Relaxed structures from a DFT study of atomic H adsorbed on bare Ge(100), with buckled dimers (p(2×2))

They can include metastable forms and reference structures, such as a clean host or a free molecule. Learned potentials proposed many of the starting structures, and made any amorphous part.

A slab (Ge56H17, net moment 1 μB), relaxed in r2SCAN+rVV10 with the first 32 atoms held:
73
Lattice="11.3135 0 0 0 11.3135 0 0 0 27" pbc="T T F"
H 3.683 0.842 5.007
H 9.322 0.855 5
H 4.815 1.974 5.007
H 10.459 1.992 5
H 0.855 3.665 5
H 6.498 3.683 5.007
H 1.992 4.802 5
H 7.63 4.815 5.007
H 3.665 6.511 5
H 9.34 6.498 5.007
H 4.802 7.649 5
H 10.472 7.63 5.007
H 0.842 9.34 5.007
H 6.511 9.322 5
H 1.974 10.472 5.007
H 7.649 10.459 5
Ge 2.828 0 5.938
Ge 8.485 0 5.938
Ge 0 2.828 5.938
Ge 5.657 2.828 5.938
Ge 2.828 5.657 5.938
Ge 8.485 5.657 5.938
Ge 0 8.485 5.938
Ge 5.657 8.485 5.938
Ge 1.414 1.414 7.353
Ge 7.071 1.414 7.353
Ge 4.243 4.243 7.353
Ge 9.899 4.243 7.353
Ge 1.414 7.071 7.353
Ge 7.071 7.071 7.353
Ge 4.243 9.899 7.353
Ge 9.899 9.899 7.353
Ge 11.305 0.011 8.758
Ge 8.525 2.79 8.76
Ge 2.783 2.875 8.761
Ge 0.014 5.643 8.761
Ge 5.646 5.665 8.759
Ge 2.867 8.445 8.76
Ge 8.45 8.52 8.758
Ge 5.664 11.307 8.763
Ge 4.217 1.44 10.085
Ge 7.09 4.225 10.085
Ge 9.885 7.085 10.084
Ge 1.431 9.88 10.084
Ge 9.926 1.404 10.256
Ge 1.396 4.261 10.273
Ge 4.253 7.044 10.256
Ge 7.057 9.913 10.252
Ge 5.661 2.825 11.472
Ge 8.511 5.633 11.459
Ge 0.024 8.459 11.459
Ge 2.831 11.308 11.47
Ge 8.482 0.009 11.7
Ge 11.306 2.831 11.734
Ge 2.826 5.664 11.735
Ge 5.647 8.488 11.7
Ge 7.151 7.021 13.008
Ge 9.948 9.818 13.008
Ge 1.577 1.455 13.064
Ge 7.106 1.558 13.062
Ge 4.201 4.08 13.065
Ge 9.761 4.245 13.056
Ge 1.411 7.209 13.056
Ge 4.099 9.865 13.061
Ge 4.968 0.69 13.843
Ge 6.357 4.88 13.855
Ge 0.776 10.612 13.853
Ge 10.849 6.121 14.224
Ge 9.079 7.891 14.26
Ge 3.276 2.38 14.68
Ge 8.09 3.242 14.661
Ge 2.416 8.881 14.66
H 8.659 8.311 15.678
